Relaxed structures from a DFT study of a Si vacancy near the interface of SiO2 on Si(001) under 1.5% biaxial compression

They can include metastable forms and reference structures, such as a clean host or a free molecule. Learned potentials proposed many of the starting structures, and made any amorphous part.

A periodic cell (H6O69Si132, charge -3, net moment 1 μB), relaxed in r2SCAN:
207
Lattice="10.7253 0 0 0 10.7253 0 0.5164 0.1638 30.357" pbc="T T T"
O 2.803 8.089 0.147
O 8.211 2.693 0.249
Si 4.401 4.061 0.667
Si 1.659 7.009 0.652
Si 3.915 9.201 0.661
Si 1.312 1.345 0.766
Si 7.172 1.55 0.836
Si 7.38 7.302 0.826
Si 9.054 9.005 0.829
Si 9.319 3.755 0.861
Si 2.816 5.338 1.895
Si 2.829 0.072 2.013
Si 8.245 5.473 2.035
Si 0.146 8.115 2.048
Si 5.526 8.12 2.011
Si 5.639 2.762 2.137
Si 0.048 2.604 2.24
Si 8.216 10.716 2.192
Si 4.197 6.687 3.342
Si 4.197 1.392 3.41
Si 1.495 4.049 3.394
Si 1.498 9.456 3.434
Si 6.935 4.144 3.494
Si 9.609 6.728 3.468
Si 6.77 9.448 3.505
Si 9.504 1.298 3.637
Si 2.844 2.726 4.785
Si 0.204 5.383 4.84
Si 5.531 5.439 4.841
Si 2.881 8.067 4.751
Si 8.192 8.075 4.805
Si 5.483 0.076 4.874
Si 8.208 2.768 4.904
Si 0.174 10.702 4.912
Si 1.512 1.379 6.195
Si 6.847 1.411 6.233
Si 4.185 4.066 6.18
Si 1.544 6.752 6.177
Si 4.198 9.39 6.227
Si 9.52 9.376 6.247
Si 9.568 4.104 6.271
Si 6.881 6.77 6.252
Si 0.162 2.695 7.585
Si 5.516 2.756 7.59
Si 2.874 5.414 7.573
Si 0.154 8.015 7.58
Si 2.822 10.735 7.56
Si 8.164 10.754 7.592
Si 8.272 5.502 7.673
Si 5.618 8.154 7.673
Si 4.154 1.378 8.903
Si 1.516 4.039 8.92
Si 1.442 9.421 8.929
Si 9.55 1.33 8.955
Si 6.887 4.096 8.955
Si 4.224 6.759 8.962
Si 9.526 6.918 9.143
Si 7.037 9.403 9.146
Si 2.816 2.674 10.304
Si 8.171 2.674 10.314
Si 10.873 5.356 10.26
Si 2.788 8.062 10.296
Si 10.648 10.511 10.343
Si 5.481 10.771 10.257
Si 5.623 5.481 10.356
Si 8.792 8.668 10.937
Si 1.402 1.241 11.555
Si 4.211 4.054 11.635
Si 7.059 6.906 11.621
Si 4.136 9.437 11.643
Si 6.773 1.349 11.694
Si 9.537 4.026 11.665
Si 1.462 6.664 11.667
Si 10.553 7.958 12.723
Si 8.075 10.425 12.71
Si 5.504 8.062 12.939
Si 10.861 2.592 12.962
Si 2.857 5.34 13.022
Si 8.169 5.371 13.028
Si 2.735 10.721 13.034
Si 5.448 2.713 13.104
Si 9.378 1.12 14.055
Si 1.26 9.204 14.103
Si 1.51 3.943 14.343
Si 4.207 6.763 14.338
Si 6.848 4.067 14.444
Si 9.521 6.671 14.423
Si 6.755 9.388 14.378
Si 4.084 1.344 14.483
Si 10.674 10.518 15.468
Si 8.2 2.51 15.553
Si 2.671 8.026 15.569
Si 10.89 5.272 15.714
Si 5.687 5.642 15.796
Si 8.113 8.034 15.757
Si 5.429 10.698 15.827
Si 2.979 2.887 15.881
O 1.022 0.788 16.227
Si 9.876 3.516 16.835
Si 4.151 4.521 17.003
Si 1.737 6.433 16.994
Si 3.821 9.447 17.014
Si 9.237 9.567 17.036
Si 7.108 1.094 17.055
Si 0.761 1.931 17.338
O 2.276 2.521 17.393
Si 6.78 7.025 17.423
O 2.967 5.514 17.573
O 8.183 10.7 17.614
H 2.932 10.357 17.793
H 9.405 3.854 18.193
O 4.894 3.93 18.343
O 6.652 1.941 18.393
O 1.092 7.095 18.35
O 9.822 8.851 18.416
Si 5.201 8.378 18.53
O 10.982 1.194 18.706
Si 6.192 3.327 19.063
O 9.442 6.281 19.136
Si 10.475 7.536 19.097
O 7.426 4.377 19.166
Si 7.849 5.948 19.304
O 5.789 9.665 19.43
O 4.613 7.367 19.724
Si 10.702 1.209 20.276
O 5.74 3.035 20.585
O 10.906 7.948 20.616
O 9.124 1.147 20.698
O 0.591 2.562 20.886
O 7.621 6.287 20.919
Si 5.484 10.223 20.912
O 0.671 10.6 20.896
O 4.479 0.76 21.007
O 3.165 2.983 21.279
Si 4.435 7.503 21.322
Si 4.609 2.309 21.455
Si 10.763 9.257 21.536
O 6.859 10.717 21.59
O 2.92 7.119 21.736
Si 8.425 0.202 21.818
Si 1.673 3.269 21.831
O 1.421 4.882 21.765
O 4.79 9.025 21.764
O 9.175 9.494 21.793
O 5.391 6.513 22.17
Si 6.917 6.023 22.349
Si 2.228 5.976 22.632
O 6.938 4.463 22.817
O 5.123 2.479 22.993
O 0.782 9.05 22.951
O 8.626 0.85 23.286
O 1.435 2.668 23.316
O 3.371 5.144 23.42
O 7.572 6.866 23.583
Si 6.142 3.446 23.801
O 1.298 6.63 23.776
H 1.899 3.052 24.067
Si 0.638 8.042 24.193
O 9.821 7.769 24.504
Si 8.005 1.156 24.736
O 7.15 2.522 24.655
O 5.32 4.323 24.89
Si 3.877 5.034 24.939
Si 8.426 7.123 24.932
O 7.065 10.64 25.219
O 1.334 8.68 25.481
O 2.763 4.09 25.646
O 3.991 6.487 25.621
O 8.65 5.727 25.736
O 9.235 1.389 25.758
O 7.754 8.187 25.954
O 5.273 8.779 26.08
Si 6.756 9.426 26.253
H 2.831 10.543 26.273
O 0.763 2.64 26.493
Si 2.07 9.38 26.738
Si 4.412 7.57 26.752
Si 9.983 2.2 26.935
Si 2.044 3.501 26.968
O 9.168 3.568 27.234
Si 8.853 5.159 27.245
O 3.08 8.256 27.355
O 3.092 2.533 27.716
O 5.213 4.117 27.73
O 0.977 9.848 27.821
O 6.901 10.017 27.755
O 1.663 4.735 27.925
O 10.08 5.971 27.945
O 5.259 6.78 27.883
O 5.381 1.419 28.04
O 7.494 5.391 28.071
O 10.095 1.202 28.198
Si 4.555 2.766 28.367
Si 5.929 5.408 28.435
Si 6.121 0.211 28.85
Si 0.589 5.475 28.892
Si 10.839 10.668 28.921
O 1.36 6.666 29.648
O 9.783 9.653 29.596
O 5.042 10.02 29.625
H 7.624 7.234 29.742
O 7.147 0.9 29.869
O 10.719 4.396 29.916
O 4.465 3.037 29.951
O 5.722 5.299 30.035
O 1.056 0.468 30.103
H 2.365 2.551 30.241

A periodic cell (H6O69Si132, charge -2), relaxed in r2SCAN:
207
Lattice="10.7253 0 0 0 10.7253 0 0.5164 0.1638 30.357" pbc="T T T"
O 2.808 8.096 0.159
O 8.216 2.7 0.256
Si 1.665 7.013 0.65
Si 4.412 4.072 0.663
Si 3.92 9.212 0.657
Si 1.319 1.353 0.76
Si 7.176 1.557 0.835
Si 7.392 7.318 0.831
Si 9.327 3.763 0.857
Si 9.067 9.024 0.858
Si 2.826 5.347 1.896
Si 2.835 0.084 2.012
Si 8.256 5.484 2.033
Si 5.534 8.133 2.01
Si 5.647 2.774 2.137
Si 0.164 8.12 2.061
Si 8.219 0.014 2.212
Si 0.053 2.61 2.239
Si 4.207 6.697 3.343
Si 4.203 1.405 3.407
Si 1.502 4.056 3.39
Si 1.515 9.47 3.444
Si 6.942 4.159 3.494
Si 9.618 6.734 3.472
Si 6.772 9.459 3.51
Si 9.513 1.322 3.653
Si 2.852 2.737 4.782
Si 0.215 5.393 4.839
Si 5.538 5.45 4.841
Si 2.901 8.08 4.765
Si 8.199 8.084 4.805
Si 5.489 0.092 4.872
Si 8.217 2.797 4.919
Si 0.183 10.714 4.914
Si 1.519 1.392 6.191
Si 6.85 1.428 6.228
Si 4.192 4.076 6.177
Si 1.557 6.756 6.175
Si 4.221 9.408 6.239
Si 9.526 9.386 6.242
Si 9.58 4.138 6.289
Si 6.889 6.782 6.254
Si 8.173 0.048 7.58
Si 0.172 2.709 7.58
Si 5.521 2.768 7.589
Si 2.884 5.421 7.573
Si 0.171 8.03 7.569
Si 2.831 10.752 7.556
Si 8.268 5.534 7.699
Si 5.637 8.155 7.69
Si 9.552 1.349 8.941
Si 4.158 1.391 8.898
Si 1.527 4.044 8.916
Si 1.462 9.426 8.918
Si 6.891 4.102 8.96
Si 4.229 6.764 8.968
Si 9.576 6.937 9.166
Si 7.049 9.446 9.157
Si 5.469 0.057 10.262
Si 2.814 2.672 10.3
Si 8.172 2.677 10.315
Si 10.886 5.344 10.272
Si 2.79 8.063 10.299
Si 10.651 10.517 10.305
Si 5.622 5.48 10.357
Si 8.784 8.656 10.948
Si 1.395 1.231 11.555
Si 4.208 4.047 11.641
Si 4.134 9.434 11.646
Si 6.764 1.357 11.69
Si 9.534 4.02 11.669
Si 1.476 6.652 11.67
Si 7.053 6.897 11.655
Si 10.538 7.913 12.722
Si 8.034 10.401 12.696
Si 10.855 2.58 12.961
Si 2.854 5.325 13.031
Si 8.162 5.35 13.042
Si 5.486 8.051 12.953
Si 2.727 10.712 13.033
Si 5.437 2.702 13.11
Si 9.379 1.086 14.029
Si 1.243 9.195 14.089
Si 1.504 3.927 14.346
Si 4.201 6.741 14.35
Si 9.507 6.65 14.438
Si 6.741 9.369 14.389
Si 4.073 1.333 14.486
Si 6.835 4.049 14.452
Si 8.19 2.471 15.525
Si 10.665 10.501 15.467
Si 2.651 8.006 15.556
Si 10.881 5.25 15.717
Si 5.684 5.626 15.812
Si 8.103 8.022 15.766
Si 5.413 10.684 15.829
Si 2.972 2.875 15.887
O 1.012 0.783 16.207
Si 9.859 3.485 16.815
Si 4.142 4.506 17.016
Si 1.723 6.419 16.996
Si 3.798 9.429 17.005
Si 9.23 9.556 17.042
Si 7.096 1.079 17.05
Si 0.75 1.912 17.337
O 2.263 2.507 17.389
Si 6.772 7.017 17.433
O 2.958 5.507 17.568
O 8.171 10.688 17.608
H 2.909 10.349 17.768
H 9.346 3.822 18.155
O 1.084 7.093 18.342
O 6.646 1.944 18.371
O 4.882 3.921 18.355
O 9.814 8.841 18.416
Si 5.181 8.37 18.535
O 10.968 1.171 18.694
Si 6.187 3.319 19.068
O 9.439 6.269 19.125
Si 10.469 7.527 19.102
O 7.419 4.373 19.157
Si 7.848 5.938 19.312
O 5.757 9.67 19.413
O 4.605 7.358 19.725
Si 10.707 1.202 20.273
O 5.751 3.015 20.587
O 10.9 7.94 20.616
O 9.132 1.151 20.7
O 0.614 2.558 20.856
O 7.622 6.279 20.919
Si 5.477 10.222 20.907
O 0.675 10.59 20.887
O 4.471 0.757 21.013
O 3.178 2.994 21.275
Si 4.434 7.497 21.328
Si 4.612 2.305 21.462
Si 10.761 9.253 21.537
O 6.862 10.717 21.56
O 2.919 7.117 21.741
Si 8.423 0.203 21.814
Si 1.68 3.268 21.82
O 1.421 4.88 21.762
O 4.797 9.018 21.759
O 9.173 9.495 21.787
O 5.396 6.509 22.171
Si 6.921 6.019 22.355
Si 2.222 5.974 22.636
O 6.94 4.459 22.82
O 0.779 9.047 22.95
O 5.128 2.476 22.998
O 8.613 0.848 23.284
O 1.433 2.653 23.297
O 3.367 5.147 23.425
O 7.587 6.865 23.578
Si 6.145 3.445 23.808
O 1.285 6.627 23.775
H 1.887 3.035 24.056
Si 0.638 8.044 24.197
O 9.824 7.785 24.528
Si 8.004 1.156 24.739
O 7.151 2.523 24.664
O 5.321 4.326 24.892
Si 3.877 5.035 24.943
Si 8.429 7.125 24.936
O 7.068 10.639 25.226
O 1.353 8.686 25.474
O 2.766 4.087 25.65
O 3.992 6.486 25.629
O 8.655 5.727 25.737
O 9.24 1.392 25.755
O 7.74 8.178 25.957
O 5.265 8.789 26.09
Si 6.753 9.425 26.255
H 2.825 10.552 26.306
O 0.767 2.64 26.506
Si 2.067 9.377 26.746
Si 4.409 7.573 26.757
Si 9.983 2.201 26.935
Si 2.05 3.502 26.972
O 9.169 3.568 27.242
Si 8.856 5.16 27.245
O 3.076 8.253 27.366
O 3.098 2.537 27.728
O 5.22 4.125 27.737
O 0.958 9.828 27.826
O 6.906 10.016 27.76
O 1.674 4.739 27.93
O 10.084 5.971 27.95
O 5.261 6.789 27.891
O 5.396 1.43 28.047
O 7.502 5.402 28.078
O 10.09 1.2 28.201
Si 4.563 2.773 28.369
Si 5.936 5.419 28.434
Si 6.129 0.216 28.848
Si 0.597 5.478 28.889
Si 10.841 10.671 28.92
O 9.791 9.672 29.632
O 5.044 10.032 29.627
O 1.361 6.671 29.656
H 7.646 7.256 29.745
O 7.154 0.894 29.881
O 10.734 4.399 29.923
O 4.477 3.044 29.957
O 5.733 5.311 30.04
O 1.078 0.48 30.088
H 2.379 2.574 30.26

A periodic cell (H6O69Si132, charge -1, net moment 1 μB), relaxed in r2SCAN:
207
Lattice="10.7253 0 0 0 10.7253 0 0.5164 0.1638 30.357" pbc="T T T"
O 2.813 8.035 0.161
O 8.22 2.636 0.26
Si 1.666 6.954 0.642
Si 4.413 4.011 0.651
Si 3.927 9.149 0.652
Si 1.32 1.275 0.759
Si 7.179 1.491 0.827
Si 7.39 7.227 0.828
Si 9.059 8.94 0.829
Si 9.333 3.7 0.851
Si 2.824 5.282 1.878
Si 2.842 0.011 2.018
Si 8.251 5.398 2.046
Si 5.537 8.059 2.001
Si 5.642 2.697 2.126
Si 0.163 8.059 2.052
Si 0.063 2.549 2.231
Si 8.219 10.651 2.186
Si 4.205 6.616 3.324
Si 4.216 1.328 3.414
Si 1.51 3.994 3.376
Si 1.528 9.393 3.447
Si 6.942 4.044 3.505
Si 9.612 6.673 3.455
Si 6.774 9.386 3.5
Si 9.532 1.216 3.612
Si 2.855 2.668 4.769
Si 0.209 5.331 4.808
Si 5.527 5.36 4.812
Si 2.923 8.002 4.765
Si 8.195 8.018 4.798
Si 8.207 2.62 4.905
Si 0.199 10.646 4.91
Si 5.5 10.727 4.888
Si 1.55 6.69 6.149
Si 1.544 1.32 6.189
Si 4.195 3.993 6.167
Si 9.587 3.993 6.186
Si 6.857 6.704 6.211
Si 9.519 9.338 6.23
Si 6.877 1.257 6.303
Si 4.262 9.31 6.269
Si 8.207 5.331 7.534
Si 2.868 5.359 7.536
Si 0.164 7.993 7.536
Si 0.186 2.658 7.552
Si 5.523 2.659 7.569
Si 2.859 10.674 7.554
Si 8.19 10.578 7.731
Si 5.695 8.058 7.753
Si 4.232 1.26 8.914
Si 9.536 1.352 8.92
Si 1.53 4.001 8.895
Si 6.842 4.03 8.929
Si 4.181 6.707 8.929
Si 9.516 6.695 8.883
Si 1.455 9.383 8.912
Si 7.254 9.089 9.477
Si 10.859 5.339 10.246
Si 2.872 2.643 10.28
Si 8.164 2.682 10.304
Si 5.511 5.38 10.306
Si 2.804 8.062 10.281
Si 5.59 10.658 10.324
Si 10.839 10.726 10.291
Si 9.194 9.375 11.27
Si 6.879 6.928 11.377
Si 1.468 1.362 11.625
Si 9.498 4.065 11.65
Si 1.427 6.704 11.616
Si 6.738 1.419 11.701
Si 4.149 4.047 11.651
Si 4.103 9.459 11.662
Si 10.589 8.028 12.749
Si 8.107 5.502 12.887
Si 5.488 8.073 12.89
Si 8.074 10.681 12.892
Si 10.857 2.701 12.981
Si 2.818 5.399 13.007
Si 5.421 2.77 13.127
Si 2.757 10.787 13.061
Si 1.269 9.312 14.128
Si 9.415 1.308 14.186
Si 4.19 6.812 14.319
Si 1.51 4.015 14.36
Si 6.833 4.187 14.393
Si 9.442 6.74 14.37
Si 6.741 9.391 14.354
Si 4.088 1.397 14.519
Si 10.681 10.607 15.514
Si 8.173 2.679 15.611
Si 2.677 8.097 15.553
Si 10.863 5.361 15.664
Si 5.661 5.707 15.785
Si 8.095 8.093 15.771
Si 5.442 10.728 15.806
Si 2.967 2.941 15.91
O 1.041 0.857 16.269
Si 9.888 3.631 16.869
Si 7.081 1.172 17.047
Si 4.13 4.589 17.008
Si 1.708 6.519 16.962
Si 3.838 9.493 17.015
Si 9.223 9.639 17.049
Si 0.752 2.006 17.377
O 2.264 2.605 17.419
Si 6.771 7.058 17.424
O 2.927 5.583 17.527
O 8.18 10.797 17.582
H 2.955 10.444 17.745
H 9.49 4.007 18.235
O 4.871 4.025 18.349
O 1.053 7.184 18.298
O 6.562 1.983 18.37
O 9.78 8.913 18.42
Si 5.2 8.411 18.551
O 10.932 1.264 18.713
Si 6.155 3.38 19.067
O 7.422 4.396 19.114
O 9.423 6.337 19.11
Si 10.451 7.596 19.094
Si 7.844 5.962 19.305
O 5.789 9.703 19.418
O 4.627 7.388 19.725
Si 10.678 1.256 20.299
O 5.713 3.097 20.583
O 10.908 7.991 20.597
O 9.103 1.188 20.718
O 0.577 2.611 20.882
O 7.613 6.271 20.909
Si 5.474 10.263 20.908
O 0.654 10.638 20.886
O 4.475 0.803 20.968
O 3.148 3.01 21.284
Si 4.444 7.53 21.333
Si 4.593 2.343 21.455
Si 10.752 9.292 21.535
O 6.847 10.751 21.586
O 2.933 7.13 21.729
O 4.774 9.063 21.744
Si 8.411 0.222 21.83
Si 1.658 3.304 21.843
O 1.414 4.916 21.776
O 9.158 9.514 21.765
O 5.417 6.564 22.186
Si 6.929 6.028 22.361
Si 2.237 5.999 22.642
O 6.923 4.47 22.827
O 0.763 9.075 22.945
O 5.122 2.482 22.986
O 8.622 0.833 23.308
O 1.408 2.687 23.317
O 3.379 5.156 23.422
O 7.641 6.861 23.563
Si 6.138 3.441 23.811
O 1.32 6.668 23.783
H 1.872 3.053 24.077
Si 0.657 8.078 24.203
O 9.855 7.791 24.567
O 7.144 2.51 24.658
Si 7.987 1.137 24.754
O 5.309 4.306 24.903
Si 3.865 5.014 24.947
Si 8.457 7.114 24.938
O 7.041 10.62 25.224
O 1.395 8.742 25.454
O 2.745 4.058 25.632
O 8.672 5.71 25.734
O 3.972 6.453 25.654
O 9.209 1.354 25.79
O 7.738 8.157 25.948
O 5.258 8.748 26.097
Si 6.743 9.394 26.247
H 2.869 10.56 26.381
O 0.757 2.594 26.504
Si 4.398 7.541 26.774
Si 2.089 9.38 26.764
Si 9.975 2.166 26.952
Si 2.039 3.462 26.958
Si 8.855 5.133 27.241
O 9.172 3.542 27.251
O 3.069 8.229 27.382
O 3.094 2.501 27.709
O 5.217 4.083 27.736
O 0.958 9.804 27.832
O 6.902 9.974 27.757
O 1.663 4.694 27.924
O 5.244 6.752 27.911
O 5.386 1.382 28.046
O 10.075 5.941 27.963
O 7.493 5.373 28.062
O 10.093 1.173 28.227
Si 4.556 2.73 28.356
Si 5.931 5.378 28.43
Si 6.123 0.168 28.841
Si 0.591 5.433 28.884
Si 10.824 10.622 28.927
O 9.77 9.601 29.609
O 5.043 9.982 29.63
O 1.36 6.621 29.655
H 7.644 7.156 29.746
O 7.15 0.841 29.874
O 4.463 2.993 29.949
O 10.734 4.353 29.925
O 5.741 5.252 30.041
O 1.035 0.391 30.138
H 2.384 2.466 30.227

A periodic cell (H6O69Si132, charge -1, net moment 1 μB), relaxed in r2SCAN:
207
Lattice="10.7253 0 0 0 10.7253 0 0.5164 0.1638 30.357" pbc="T T T"
O 8.155 2.642 0.245
O 2.737 8.045 0.153
Si 4.332 4.015 0.645
Si 1.593 6.96 0.628
Si 3.852 9.159 0.641
Si 1.236 1.274 0.755
Si 7.111 1.498 0.81
Si 9.268 3.703 0.839
Si 7.285 7.228 0.82
Si 8.958 8.935 0.8
Si 2.742 5.287 1.871
Si 2.76 0.018 2.006
Si 8.172 5.404 2.022
Si 0.058 8.055 2.017
Si 5.438 8.064 2.006
Si 5.565 2.701 2.104
Si 10.711 2.552 2.233
Si 8.139 10.653 2.168
Si 4.087 6.633 3.332
Si 4.13 1.346 3.389
Si 1.432 4.002 3.375
Si 9.533 6.666 3.445
Si 1.395 9.405 3.404
Si 6.856 4.061 3.476
Si 6.691 9.392 3.484
Si 9.439 1.219 3.606
Si 2.723 7.997 4.739
Si 2.773 2.674 4.764
Si 0.127 5.325 4.815
Si 5.437 5.369 4.787
Si 8.115 8.018 4.775
Si 5.401 10.743 4.847
Si 8.12 2.648 4.88
Si 0.101 10.647 4.91
Si 4.046 9.357 6.143
Si 1.442 1.333 6.183
Si 4.105 4.019 6.152
Si 9.512 3.985 6.194
Si 1.393 6.696 6.219
Si 6.784 6.698 6.178
Si 9.437 9.313 6.233
Si 6.766 1.303 6.25
Si 5.432 2.69 7.548
Si 8.149 5.331 7.526
Si 2.783 5.363 7.546
Si 5.414 8.057 7.52
Si 10.829 2.643 7.585
Si 8.106 10.644 7.632
Si 2.736 10.694 7.557
Si 10.703 7.968 7.659
Si 4.077 1.361 8.886
Si 1.447 4.019 8.92
Si 6.796 4.021 8.901
Si 4.152 6.683 8.922
Si 1.39 9.348 8.938
Si 9.473 1.296 8.961
Si 6.727 9.292 9.019
Si 9.274 6.667 9.085
Si 5.424 0.069 10.259
Si 2.852 2.748 10.303
Si 8.142 2.691 10.303
Si 10.818 5.356 10.276
Si 5.758 5.604 10.263
Si 2.806 8.051 10.289
Si 10.758 10.632 10.343
Si 7.551 7.669 10.612
Si 1.488 1.323 11.613
Si 4.324 4.16 11.584
Si 1.472 6.673 11.643
Si 9.274 9.198 11.586
Si 4.176 9.421 11.649
Si 6.768 1.373 11.679
Si 9.517 4.03 11.675
Si 5.843 8.118 12.712
Si 10.76 7.98 12.938
Si 10.929 2.682 13.012
Si 2.951 5.41 12.984
Si 8.112 10.688 12.962
Si 5.495 2.778 13.096
Si 8.208 5.405 13.058
Si 2.829 10.763 13.066
Si 9.494 1.294 14.226
Si 4.441 6.842 14.167
Si 1.428 9.286 14.232
Si 1.614 4.029 14.348
Si 6.794 9.405 14.414
Si 4.157 1.408 14.497
Si 6.907 4.106 14.475
Si 9.533 6.698 14.473
Si 2.907 8.047 15.527
Si 10.772 10.58 15.553
Si 8.278 2.643 15.694
Si 10.986 5.338 15.716
Si 5.753 5.712 15.769
Si 8.167 8.088 15.809
Si 5.502 10.766 15.84
Si 3.049 2.94 15.908
O 1.113 0.868 16.281
Si 9.996 3.627 16.926
Si 4.223 4.592 16.992
Si 1.847 6.508 16.967
Si 3.936 9.484 17.031
Si 7.165 1.154 17.108
Si 9.303 9.623 17.086
Si 0.85 1.998 17.409
O 2.367 2.592 17.426
Si 6.853 7.035 17.452
O 3.031 5.56 17.583
O 8.244 10.757 17.631
H 2.969 10.362 17.745
O 5.019 4.017 18.294
H 9.617 4.013 18.294
O 1.156 7.22 18.268
O 6.667 1.953 18.448
O 9.864 8.906 18.455
Si 5.284 8.404 18.565
O 11.038 1.233 18.737
Si 6.258 3.377 19.084
O 9.528 6.33 19.136
Si 10.558 7.59 19.1
O 7.536 4.379 19.152
Si 7.946 5.951 19.328
O 5.881 9.688 19.438
O 4.662 7.399 19.729
Si 10.737 1.245 20.316
O 5.749 3.14 20.588
O 11.015 7.987 20.605
O 9.157 1.17 20.717
O 4.541 0.819 20.935
O 0.605 2.618 20.891
O 7.682 6.27 20.925
Si 5.529 10.269 20.91
O 0.713 10.639 20.932
O 3.179 3.008 21.254
Si 4.479 7.545 21.334
Si 4.631 2.357 21.436
Si 10.805 9.28 21.547
O 6.893 10.753 21.608
O 2.971 7.143 21.744
O 4.804 9.081 21.744
O 9.203 9.49 21.739
Si 8.463 0.202 21.827
Si 1.7 3.311 21.835
O 1.457 4.925 21.766
O 5.458 6.575 22.172
Si 6.965 6.037 22.363
Si 2.274 6.003 22.644
O 6.943 4.483 22.843
O 5.137 2.49 22.974
O 0.769 9.06 22.98
O 8.673 0.798 23.312
O 1.463 2.695 23.31
O 3.415 5.152 23.418
O 7.658 6.88 23.567
Si 6.153 3.442 23.808
O 1.353 6.657 23.792
H 1.922 3.066 24.071
Si 0.672 8.053 24.229
O 7.165 2.495 24.63
O 9.879 7.738 24.608
Si 7.993 1.114 24.737
O 5.317 4.284 24.915
Si 3.874 4.998 24.95
Si 8.454 7.109 24.956
O 7.025 10.61 25.198
O 1.397 8.726 25.482
O 2.735 4.05 25.62
O 8.61 5.693 25.747
O 3.963 6.435 25.663
O 9.191 1.32 25.798
O 7.745 8.17 25.955
O 5.249 8.73 26.064
Si 6.726 9.393 26.23
H 2.84 10.566 26.418
O 0.721 2.598 26.471
Si 4.393 7.536 26.767
Si 2.078 9.372 26.793
Si 9.953 2.153 26.944
Si 2 3.462 26.935
O 9.138 3.52 27.247
Si 8.807 5.108 27.246
O 3.077 8.229 27.395
O 3.037 2.493 27.698
O 5.153 4.086 27.738
O 6.847 9.983 27.74
O 1.612 4.691 27.902
O 5.246 6.757 27.905
O 0.944 9.776 27.868
O 5.326 1.388 28.044
O 10.022 5.928 27.961
O 7.453 5.324 28.088
O 10.089 1.168 28.223
Si 4.491 2.731 28.354
Si 5.888 5.368 28.435
Si 6.065 0.169 28.828
Si 0.543 5.422 28.873
Si 10.776 10.599 28.932
O 1.31 6.617 29.633
O 9.687 9.589 29.579
O 4.987 9.982 29.622
H 7.523 7.162 29.741
O 7.096 0.841 29.858
O 4.374 2.999 29.944
O 10.692 4.348 29.923
O 5.671 5.251 30.042
O 0.941 0.353 30.184
H 2.277 2.444 30.184
